Relaxed point defects in WP (P-6m2)

Each is one defect in a periodic cell, named by the atoms that it adds and removes. Nearby atoms may have rearranged, and its site needn't be the most stable one. Unless it was free, the lattice is the bulk crystal's, which may come from another functional.

One interstitial He atom (HeP27W27), relaxed in r2SCAN with the lattice free:
55
Lattice="0 0 9.576 4.8703 8.4356 0 -9.7406 0 0" pbc="T T T"
W -6.481 0.008 0.014
W -3.303 0.007 0.014
W -0.022 0.015 0.006
W -4.892 2.759 0.014
W -1.646 2.799 0.002
W 1.602 2.799 0.002
W -3.244 5.597 0.006
W -0.022 5.612 0.002
W 3.201 5.597 0.006
P -6.524 1.867 1.619
P -3.26 1.867 1.619
P -0.022 1.859 1.595
P -4.892 4.675 1.584
P -1.647 4.675 1.595
P 1.604 4.675 1.595
P -3.27 7.485 1.584
P -0.022 7.476 1.619
P 3.226 7.485 1.584
W -4.892 2.81 3.192
W -1.635 2.805 3.192
W 1.592 2.805 3.192
W -3.277 5.616 3.192
W -0.022 5.6 3.192
W 3.234 5.616 3.192
W -1.654 8.418 3.192
W 1.611 8.418 3.192
W 4.849 8.413 3.192
P -6.524 1.867 4.765
P -3.26 1.867 4.765
P -0.022 1.859 4.789
P -4.892 4.675 4.8
P -1.647 4.675 4.789
P 1.604 4.675 4.789
P -3.27 7.485 4.8
P -0.022 7.476 4.765
P 3.226 7.485 4.8
W -6.481 0.008 6.37
W -3.303 0.007 6.37
W -0.022 0.015 6.378
W -4.892 2.759 6.37
W -1.646 2.799 6.382
W 1.602 2.799 6.382
W -3.244 5.597 6.378
W -0.022 5.612 6.382
W 3.201 5.597 6.378
P -6.517 1.863 7.98
P -3.267 1.863 7.98
P -0.022 1.873 7.98
P -4.892 4.551 7.98
P -1.636 4.668 7.98
P 1.592 4.669 7.98
He -4.892 6.549 7.98
P -3.162 7.548 7.98
P -0.022 7.484 7.98
P 3.118 7.547 7.98
